Relaxed point defects in NiSi (Pmmn)

Each is one defect in a periodic cell, named by the atoms that it adds and removes. Nearby atoms may have rearranged, and its site needn't be the most stable one. Unless it was free, the lattice is the bulk crystal's, which may come from another functional.

Zn in place of one Ni atom (Ni31Si32Zn), relaxed in r2SCAN:
64
Lattice="0 0 -9.3382 5.926 -6.5439 4.6691 -5.926 -6.5439 -4.6691" pbc="T T T"
Zn -5.181 -5.722 -13.361
Si -2.2 -9.017 -10.935
Si -5.181 -5.723 -10.929
Si -2.218 -5.724 -10.942
Si -2.198 -2.429 -10.935
Ni -3.697 -7.36 -10.071
Ni -3.696 -4.087 -10.07
Ni -2.247 -8.973 -8.614
Ni 0.744 -9.008 -8.592
Ni -5.181 -5.723 -8.64
Ni -2.215 -5.724 -8.605
Ni 0.744 -5.724 -8.604
Ni 0.744 -2.439 -8.592
Si -0.836 -10.543 -7.699
Si -3.699 -7.356 -7.734
Si -0.734 -7.358 -7.731
Si -3.698 -4.09 -7.734
Si -0.734 -4.09 -7.731
Si -5.181 -5.723 -6.394
Si -2.238 -8.974 -6.265
Si 0.744 -8.993 -6.27
Si -2.223 -5.724 -6.267
Si 0.745 -5.724 -6.276
Si 3.712 -5.724 -6.268
Si -2.236 -2.473 -6.265
Si 0.745 -2.455 -6.27
Ni -0.739 -10.631 -5.402
Ni -0.731 -7.354 -5.398
Ni 2.22 -7.355 -5.399
Ni -3.732 -7.344 -5.386
Ni -0.731 -4.094 -5.398
Ni 2.22 -4.094 -5.399
Ni -0.738 -0.816 -5.402
Ni -2.191 -9.018 -3.945
Ni 0.745 -9.001 -3.934
Ni 3.681 -9.017 -3.945
Ni -2.226 -5.724 -3.931
Ni 0.745 -5.725 -3.937
Ni 3.715 -5.724 -3.932
Ni -2.189 -2.429 -3.945
Ni 0.745 -2.447 -3.934
Si -0.738 -10.635 -3.066
Si -0.727 -7.356 -3.062
Si 2.217 -7.357 -3.062
Si -0.727 -4.092 -3.062
Si 2.216 -4.092 -3.062
Si -3.603 -7.449 -3.03
Si 5.092 -7.448 -3.03
Si -3.601 -3.998 -3.03
Si 0.744 -8.987 -1.6
Si 0.744 -5.724 -1.6
Si 3.707 -5.724 -1.604
Si 0.744 -2.461 -1.6
Ni -0.707 -10.648 -0.717
Ni 2.196 -10.646 -0.717
Ni -0.734 -7.361 -0.728
Ni 2.223 -7.361 -0.728
Ni -0.733 -4.087 -0.729
Ni 2.222 -4.087 -0.728
Ni -0.704 -0.798 -0.717
Ni 3.705 -5.724 0.733
Si 2.223 -7.358 1.606
Si 5.189 -7.356 1.603
Si 2.223 -4.091 1.607

Zn in place of one Si atom (Ni32Si31Zn), relaxed in r2SCAN:
64
Lattice="0 0 -9.3382 5.926 -6.5439 4.6691 -5.926 -6.5439 -4.6691" pbc="T T T"
Ni -5.185 -5.726 -13.36
Si -2.214 -9.01 -10.947
Zn -5.185 -5.726 -10.929
Si -2.289 -5.726 -10.941
Ni -3.641 -7.434 -10.047
Ni -2.197 -9.023 -8.595
Ni 0.741 -8.964 -8.615
Ni -5.185 -5.726 -8.553
Ni -2.243 -5.726 -8.602
Ni 0.741 -5.726 -8.608
Ni 0.741 -2.488 -8.615
Ni -2.197 -2.429 -8.595
Si -0.695 -10.647 -7.732
Si -3.713 -7.373 -7.74
Si -0.75 -7.355 -7.735
Si -0.75 -4.097 -7.735
Si -0.695 -0.805 -7.732
Si -2.231 -8.986 -6.278
Si 0.741 -9.02 -6.267
Si 3.712 -8.986 -6.278
Si -5.185 -5.726 -6.286
Si -2.235 -5.726 -6.274
Si 0.741 -5.726 -6.275
Si 3.716 -5.726 -6.274
Si -2.231 -2.466 -6.278
Si 0.741 -2.432 -6.267
Ni -0.804 -10.562 -5.378
Ni 2.285 -10.562 -5.378
Ni -3.71 -7.376 -5.41
Ni -0.74 -7.359 -5.403
Ni 2.222 -7.359 -5.403
Ni -0.74 -4.093 -5.403
Ni 2.222 -4.093 -5.403
Ni -0.804 -0.89 -5.378
Ni -2.248 -8.973 -3.926
Ni 0.741 -8.976 -3.934
Ni -2.236 -5.726 -3.946
Ni 0.741 -5.726 -3.938
Ni 3.718 -5.726 -3.946
Ni 0.741 -2.475 -3.934
Si -0.731 -10.623 -3.071
Si 2.213 -10.623 -3.071
Si -0.757 -7.35 -3.064
Si 2.238 -7.35 -3.064
Si -3.749 -7.349 -3.063
Si -0.757 -4.102 -3.064
Si 2.238 -4.102 -3.064
Si -0.731 -0.829 -3.071
Si 0.741 -8.971 -1.605
Si 0.741 -5.726 -1.606
Si 3.77 -5.726 -1.603
Si 0.741 -2.48 -1.605
Ni -0.734 -10.619 -0.741
Ni 2.216 -10.619 -0.741
Ni -0.764 -7.345 -0.735
Ni 2.246 -7.345 -0.735
Ni -0.764 -4.107 -0.735
Ni 2.246 -4.107 -0.735
Ni -0.734 -0.832 -0.741
Ni 3.678 -9.023 0.743
Ni 3.725 -5.726 0.736
Si 2.177 -10.647 1.606
Si 2.232 -7.355 1.603
Si 2.232 -4.097 1.603
